Relaxed surfaces of PbAl7ZnCu15Ga8Te32 (P-4)

Miller indices refer to the conventional cell with roughly a = 12.1 Å, c = 12.0 Å. A slab's termination, or an adsorbate's site, needn't be the most stable one. Unless it was free, the lattice is the bulk crystal's, which may come from another functional.

A (110) slab (14 Al, 30 Cu, 16 Ga, 2 Pb, 64 Te and 2 Zn atoms), relaxed in r2SCAN with the first 63 atoms held:
128
Lattice="12.118 0 0 0 17.182 0 0 0 29.571" pbc="T T F"
Ga 3.028 15.055 11.424
Cu 3.097 2.196 11.505
Te 7.521 4.392 11.479
Cu 9.091 6.452 11.539
Te 1.51 8.646 11.548
Te 7.533 12.888 11.497
Cu 9.021 14.989 11.501
Te 7.613 17.171 11.525
Ga 9.09 2.274 11.571
Te 1.524 4.253 11.585
Ga 3.017 6.455 11.55
Te 7.579 8.553 11.594
Cu 3.027 10.749 11.559
Ga 9.101 10.738 11.561
Te 1.516 12.857 11.582
Te 10.608 6.441 13.642
Te 10.409 14.681 13.625
Pb 0 0 13.697
Zn 6.059 0 13.697
Te 4.505 2.172 13.686
Al 6.078 4.335 13.694
Cu 0.031 4.379 13.686
Te 4.539 6.487 13.736
Al 0 8.591 13.697
Cu 6.059 8.591 13.697
Te 4.539 10.695 13.659
Cu 0.031 12.803 13.709
Al 6.078 12.847 13.701
Te 4.505 15.01 13.709
Te 10.409 2.501 13.77
Te 10.608 10.741 13.753
Te 1.516 4.326 15.813
Cu 3.027 6.433 15.836
Ga 9.101 6.444 15.833
Te 1.51 8.536 15.847
Te 7.579 8.629 15.801
Ga 3.017 10.727 15.844
Te 1.524 12.929 15.81
Ga 9.09 14.908 15.824
Te 7.613 0.011 15.869
Cu 9.021 2.193 15.894
Te 7.533 4.294 15.898
Cu 9.091 10.73 15.856
Te 7.521 12.79 15.916
Cu 3.097 14.986 15.89
Ga 3.028 2.127 15.971
Te 1.709 17.109 16.198
Te 4.597 6.372 17.896
Cu 12.087 8.579 17.91
Al 6.04 0.003 18.032
Te 10.594 2.113 17.951
Cu 6.073 4.296 17.993
Al 12.115 4.296 17.993
Te 10.594 6.478 18.035
Al 6.04 8.588 17.953
Te 10.602 10.706 17.963
Te 4.585 10.792 17.994
Al 0.003 12.887 17.993
Cu 6.045 12.887 17.993
Te 4.585 14.981 17.992
Te 10.602 15.067 18.023
Cu 12.087 0.012 18.076
Te 4.597 2.219 18.09
Te 1.472 17.127 6.826
Te 7.51 4.253 7.01
Te 1.358 8.538 7.028
Te 7.511 12.816 7.004
Te 7.534 0.009 7.239
Te 1.426 4.295 7.237
Te 1.43 12.898 7.244
Te 7.503 8.599 7.252
Cu 2.587 15.117 7.826
Ga 2.546 1.99 7.862
Cu 8.657 2.219 7.896
Ga 8.629 6.321 7.912
Cu 2.531 6.511 7.887
Ga 2.519 10.596 7.91
Cu 8.643 10.789 7.908
Ga 8.629 14.892 7.905
Cu 0.206 0.049 9.064
Cu 6.21 4.41 9.224
Cu 6.231 12.889 9.236
Cu 0.17 8.654 9.31
Te 4.635 14.948 9.321
Al 6.012 0.029 9.369
Te 10.661 2.094 9.421
Te 4.643 2.294 9.408
Al 12.1 4.316 9.419
Te 4.556 6.426 9.388
Al 6.036 8.622 9.427
Te 10.654 10.701 9.423
Al 12.095 12.923 9.423
Te 10.678 6.551 9.501
Te 4.584 10.836 9.48
Te 10.678 15.165 9.489
Te 1.71 0.073 11.159
Ga 2.919 6.557 19.967
Te 7.691 8.516 20.048
Te 1.479 8.716 19.999
Te 7.689 12.974 20.023
Ga 9.05 2.17 20.12
Te 1.53 4.286 20.145
Te 7.621 4.395 20.059
Te 1.527 12.826 20.15
Ga 2.952 15.065 20.112
Te 7.612 17.116 20.14
Te 1.583 0.156 20.155
Cu 3.13 10.716 20.165
Ga 9.195 10.774 20.223
Cu 3.253 2.311 20.333
Cu 9.312 6.424 20.274
Cu 9.291 15.106 20.279
Al 5.488 4.077 21.483
Al 5.589 12.782 21.49
Zn 5.641 8.618 21.608
Al 11.582 17.096 21.615
Cu 5.601 0.038 21.656
Cu 11.622 4.453 21.651
Cu 11.639 12.986 21.676
Te 4.393 6.38 22.222
Te 10.531 2.203 22.278
Te 4.472 14.993 22.282
Te 4.427 10.713 22.449
Te 10.47 10.866 22.443
Te 4.458 2.07 22.598
Te 10.37 6.396 22.558
Te 10.495 15.037 22.552
Pb 0.266 8.511 22.791

A (110) slab (14 Al, 30 Cu, 16 Ga, 2 Pb, 64 Te and 2 Zn atoms), relaxed in r2SCAN with the first 64 atoms held:
128
Lattice="12.118 0 0 0 17.182 0 0 0 29.9046" pbc="T T F"
Te 10.608 6.441 11.547
Te 10.409 14.681 11.53
Pb 0 0 11.602
Zn 6.059 0 11.602
Te 4.505 2.172 11.591
Al 6.078 4.335 11.599
Cu 0.031 4.379 11.591
Te 4.539 6.487 11.641
Al 0 8.591 11.602
Cu 6.059 8.591 11.602
Te 4.539 10.695 11.564
Cu 0.031 12.803 11.614
Al 6.078 12.847 11.606
Te 4.505 15.01 11.614
Te 10.409 2.501 11.675
Te 10.608 10.741 11.658
Te 1.516 4.326 13.718
Cu 3.027 6.433 13.741
Ga 9.101 6.444 13.738
Te 7.579 8.629 13.706
Ga 3.017 10.727 13.75
Te 1.524 12.929 13.715
Ga 9.09 14.908 13.729
Te 7.613 0.011 13.775
Cu 9.021 2.193 13.799
Te 7.533 4.294 13.803
Te 1.51 8.536 13.752
Cu 9.091 10.73 13.761
Te 7.521 12.79 13.821
Cu 3.097 14.986 13.795
Ga 3.028 2.127 13.876
Te 1.709 17.109 14.104
Te 4.597 6.372 15.801
Cu 12.087 8.579 15.815
Al 6.04 0.003 15.937
Te 10.594 2.113 15.856
Cu 6.073 4.296 15.898
Al 12.115 4.296 15.898
Te 10.594 6.478 15.94
Al 6.04 8.588 15.858
Te 10.602 10.706 15.868
Te 4.585 10.792 15.899
Al 0.003 12.887 15.898
Cu 6.045 12.887 15.898
Te 4.585 14.981 15.897
Te 10.602 15.067 15.928
Cu 12.087 0.012 15.981
Te 4.597 2.219 15.995
Te 1.709 8.664 17.692
Ga 3.028 6.464 17.92
Te 1.51 0.055 18.044
Te 7.533 4.297 17.993
Cu 9.021 6.398 17.997
Te 7.613 8.58 18.021
Cu 3.097 10.787 18.001
Te 7.521 12.983 17.975
Ga 3.017 15.046 18.046
Cu 9.091 15.044 18.035
Ga 9.101 2.147 18.057
Cu 3.027 2.158 18.055
Te 1.516 4.265 18.078
Ga 9.09 10.865 18.067
Te 1.524 12.844 18.081
Te 7.579 17.144 18.09
Te 4.624 2.358 6.749
Te 4.385 10.815 6.956
Te 10.541 6.495 7.097
Te 4.586 15.035 7.173
Te 10.523 15.131 7.16
Te 4.39 6.545 7.269
Te 10.527 10.776 7.337
Te 10.518 2.183 7.373
Cu 11.743 0.007 7.927
Cu 5.577 4.372 7.856
Cu 5.6 12.794 7.851
Al 5.349 0.258 7.956
Cu 11.657 8.564 7.964
Al 5.444 8.807 8.047
Al 11.619 4.44 8.09
Al 11.596 13.043 8.089
Te 1.841 0.106 9.083
Cu 3.546 2.039 9.067
Cu 9.247 6.401 9.32
Cu 3.28 10.623 9.271
Cu 9.135 14.936 9.309
Ga 3.042 15.006 9.292
Te 7.523 4.438 9.416
Te 7.528 12.892 9.425
Te 7.561 17.135 9.427
Ga 8.991 2.241 9.519
Te 1.645 4.13 9.531
Ga 2.978 6.417 9.478
Te 7.588 8.496 9.509
Te 1.548 8.65 9.467
Ga 9.037 10.709 9.503
Te 1.621 12.768 9.536
Te 10.619 6.231 20.031
Te 4.575 2.063 20.131
Te 4.52 6.466 20.143
Te 4.506 10.752 20.136
Te 10.662 14.949 20.102
Te 10.637 2.176 20.216
Al 6.035 4.264 20.174
Zn 6.118 8.628 20.242
Te 10.634 10.868 20.181
Al 6.042 12.914 20.177
Te 4.557 15.105 20.206
Al 12.108 17.16 20.215
Cu 0.141 4.199 20.316
Cu 0.151 12.879 20.297
Cu 6.194 17.144 20.306
Pb 0.458 8.519 20.515
Ga 8.66 6.478 21.638
Cu 8.597 2.09 21.705
Ga 2.492 2.359 21.689
Cu 8.624 10.726 21.677
Cu 2.533 14.998 21.727
Ga 8.616 15.174 21.693
Cu 2.804 6.595 22.036
Ga 2.817 10.816 22.235
Te 1.433 0.046 22.402
Te 7.451 4.275 22.379
Te 7.468 12.901 22.367
Te 1.444 4.506 22.52
Te 7.492 8.615 22.474
Te 1.406 12.919 22.548
Te 7.443 0.05 22.56
Te 2.416 8.65 23.444

A (101) slab (14 Al, 30 Cu, 16 Ga, 2 Pb, 64 Te and 2 Zn atoms), relaxed in r2SCAN with the first 63 atoms held:
128
Lattice="12.1495 0 0 0 17.1597 0 0 0 29.5643" pbc="T T F"
Cu 9.061 2.131 11.485
Cu 3.104 2.164 11.541
Te 7.634 4.274 11.525
Cu 9.113 6.404 11.543
Te 7.475 12.78 11.53
Ga 3.111 15.05 11.482
Te 7.595 17.151 11.522
Te 1.563 4.25 11.557
Cu 3.037 6.384 11.563
Te 7.589 8.496 11.592
Al 3.063 10.651 11.562
Al 9.082 10.681 11.586
Te 1.528 12.841 11.6
Ga 9.038 14.903 11.629
Te 1.537 8.494 11.676
Ga 12.045 4.297 13.646
Te 4.501 2.103 13.709
Te 10.33 2.378 13.697
Ga 6.083 4.243 13.685
Te 4.56 6.428 13.654
Te 10.612 6.512 13.653
Cu 0 8.545 13.71
Cu 6.075 8.535 13.699
Te 10.669 10.626 13.697
Te 4.614 10.681 13.706
Cu 0.003 12.731 13.698
Cu 6.061 12.827 13.7
Te 4.554 14.938 13.73
Pb 0 17.115 13.699
Al 6.075 17.117 13.702
Te 10.432 14.62 13.774
Te 1.544 4.218 15.81
Al 3.068 6.416 15.84
Al 9.087 6.392 15.809
Te 1.481 8.527 15.79
Te 7.535 8.536 15.845
Ga 9.103 10.689 15.848
Te 1.514 12.852 15.8
Te 7.556 12.852 15.819
Te 7.648 17.119 15.847
Cu 3.104 2.144 15.89
Cu 9.046 2.14 15.894
Te 7.557 4.241 15.9
Ga 3.046 10.678 15.859
Cu 3.088 14.895 15.87
Cu 9.045 14.951 15.902
Te 1.82 17.106 16.122
Te 4.675 6.355 17.939
Cu 12.147 8.523 17.895
Te 4.593 2.145 17.991
Te 10.606 2.055 17.968
Zn 0 4.234 17.989
Cu 6.075 4.224 17.979
Te 10.622 6.425 18
Cu 6.089 8.525 17.992
Te 4.594 10.644 18.021
Te 10.636 10.624 18.022
Al 0 12.812 17.987
Al 6.075 12.814 17.989
Te 4.515 14.929 18.013
Te 10.587 14.961 17.989
Ga 0.104 17.05 18.041
Ga 6.067 17.089 17.987
Te 1.598 0.184 6.715
Te 7.462 12.766 6.925
Te 7.453 8.537 7.124
Te 1.386 8.736 7.141
Te 7.583 4.277 7.233
Te 1.427 4.425 7.213
Te 1.411 13.095 7.223
Te 7.51 17.118 7.16
Ga 2.692 2.26 7.838
Cu 8.584 10.685 7.814
Cu 8.662 6.475 7.888
Cu 2.545 6.618 7.853
Cu 2.521 10.875 7.912
Al 8.509 14.813 7.911
Ga 8.712 2.086 8.042
Al 2.335 15.323 8.215
Cu 0.244 16.968 8.934
Cu 6.285 12.839 9.223
Ga 6.142 8.622 9.332
Te 4.684 14.97 9.346
Al 12.143 4.327 9.431
Al 6.07 4.426 9.396
Te 4.495 6.504 9.443
Ga 0.161 8.552 9.381
Te 10.573 10.654 9.404
Te 4.586 10.807 9.401
Zn 0.024 12.746 9.381
Te 10.625 15.008 9.424
Cu 6.117 17.118 9.38
Te 10.812 1.974 9.516
Te 4.68 2.142 9.479
Te 10.625 6.449 9.466
Te 1.692 17.144 11.035
Te 1.513 8.554 19.947
Ga 2.985 6.39 20.003
Te 7.717 8.594 20.008
Te 7.569 4.195 20.069
Cu 3.061 10.593 20.143
Te 1.575 12.787 20.111
Te 7.693 12.837 20.075
Te 7.61 17.049 20.14
Al 3.129 2 20.236
Te 1.495 4.176 20.158
Cu 9.219 10.725 20.194
Cu 3.135 14.941 20.241
Cu 9.229 15.006 20.217
Al 9.171 2.058 20.268
Ga 9.119 6.301 20.266
Te 1.539 17.013 20.267
Al 5.579 8.571 21.419
Cu 5.585 4.187 21.617
Ga 5.611 12.958 21.641
Cu 11.624 4.162 21.712
Ga 11.62 12.874 21.724
Cu 5.557 17.109 21.658
Cu 11.608 17.055 21.71
Te 4.444 6.4 22.221
Te 10.496 2.034 22.436
Te 4.44 2.098 22.424
Te 4.459 10.696 22.353
Te 10.5 10.676 22.414
Te 10.484 6.292 22.451
Te 4.431 15.006 22.477
Te 10.459 14.976 22.475
Pb 0.391 8.472 22.722

A (111) slab (14 Al, 30 Cu, 16 Ga, 2 Pb, 64 Te and 2 Zn atoms), relaxed in r2SCAN with the first 64 atoms held:
128
Lattice="17.1597 0 0 8.5575 14.8736 0 0 0 25.9246" pbc="T T F"
Te 6.179 3.49 10.627
Te 8.521 7.817 10.631
Te 11.098 3.529 10.749
Te 12.866 0 10.76
Te 8.598 0.059 10.836
Te 19.206 3.746 10.754
Te 15.092 3.767 10.822
Te 12.876 7.434 10.845
Te 4.307 7.488 10.83
Te 19.346 11.125 10.798
Te 14.97 11.2 10.825
Te 10.76 11.297 10.83
Te 8.579 14.842 10.77
Te 12.874 14.828 10.827
Te 17.223 7.398 10.912
Te 6.472 11.184 10.85
Al 2.165 1.256 11.635
Ga 4.261 4.921 11.575
Cu 6.417 1.174 11.681
Cu 10.767 1.168 11.687
Ga 15.028 1.248 11.676
Pb 8.602 4.975 11.679
Cu 12.987 4.978 11.679
Cu 17.172 4.969 11.687
Al 15.067 8.71 11.7
Cu 19.333 8.688 11.685
Cu 6.394 8.756 11.706
Ga 10.667 8.796 11.662
Cu 8.59 12.422 11.688
Cu 12.891 12.418 11.67
Ga 17.186 12.407 11.672
Al 21.461 12.412 11.679
Te 17.19 4.979 14.24
Te 12.937 12.332 14.218
Te 2.133 1.247 14.31
Te 10.756 1.224 14.281
Te 15.093 1.245 14.336
Te 6.503 1.252 14.275
Te 4.339 5.019 14.293
Te 12.865 5 14.267
Te 6.455 8.646 14.283
Te 10.779 8.678 14.331
Te 15.036 8.74 14.346
Te 19.29 8.726 14.272
Te 8.566 12.435 14.282
Te 17.222 12.39 14.335
Te 21.443 12.465 14.306
Te 8.611 5.064 14.708
Cu 17.194 2.553 15.104
Cu 23.586 13.654 15.097
Zn 4.323 2.5 15.183
Al 12.905 2.502 15.181
Cu 10.822 6.246 15.233
Ga 15.04 6.218 15.2
Al 19.301 6.246 15.197
Al 8.6 9.936 15.185
Cu 12.89 9.925 15.176
Cu 17.182 9.937 15.183
Ga 21.474 9.952 15.175
Ga 10.814 13.552 15.201
Al 15.036 13.613 15.191
Cu 19.313 13.663 15.174
Ga 8.667 2.556 15.285
Cu 6.413 6.246 15.259
Te 12.966 2.431 7.197
Te 10.724 6.225 7.195
Te 8.623 9.958 7.235
Te 12.932 9.979 7.227
Te 10.711 13.685 7.249
Te 4.304 2.548 7.317
Te 8.609 2.505 7.274
Te 17.24 2.46 7.304
Te 6.513 6.208 7.34
Te 15.076 6.225 7.259
Te 19.336 6.191 7.272
Te 21.442 9.956 7.278
Te 15.055 13.615 7.263
Te 19.374 13.623 7.343
Te 23.628 13.712 7.312
Te 17.182 10.009 7.432
Ga 4.343 0.05 8.124
Cu 2.174 3.704 8.134
Al 15.1 3.704 8.14
Cu 6.443 3.755 8.085
Ga 10.82 3.758 8.081
Cu 8.633 7.482 8.077
Zn 12.845 7.494 8.107
Al 10.801 11.188 8.147
Cu 21.496 14.865 8.135
Cu 0.026 0.036 8.152
Al 8.661 0 8.159
Al 4.355 7.44 8.153
Ga 17.225 7.504 8.216
Cu 15.025 11.165 8.202
Cu 19.319 11.194 8.185
Ga 23.618 11.23 8.15
Te 17.271 2.64 17.694
Te 23.478 13.833 17.674
Te 12.857 2.495 17.799
Te 4.189 2.636 17.842
Te 19.264 6.223 17.799
Te 8.533 9.978 17.805
Te 21.491 10.005 17.85
Te 12.982 10.101 17.794
Te 17.001 10.081 17.798
Al 19.216 11.302 17.821
Te 10.832 13.674 17.826
Te 15.017 13.653 17.795
Te 19.418 13.831 17.794
Cu 4.389 0.15 17.923
Cu 15.038 3.702 17.925
Al 6.415 3.899 17.935
Te 15.075 6.247 17.87
Te 6.502 6.431 17.93
Te 10.614 6.38 17.879
Al 12.831 7.578 17.874
Cu 17.208 7.617 17.887
Cu 10.726 11.162 17.939
Cu 23.628 11.386 17.925
Cu 8.608 0.005 17.963
Te 8.659 2.542 17.986
Cu 10.814 3.905 17.951
Cu 21.397 7.479 17.961
Pb 17.108 0.122 19.246
Ga 13.012 0.063 19.45
Ga 19.116 3.861 19.471
Ga 8.632 7.691 19.588
Ga 15.02 11.323 19.552
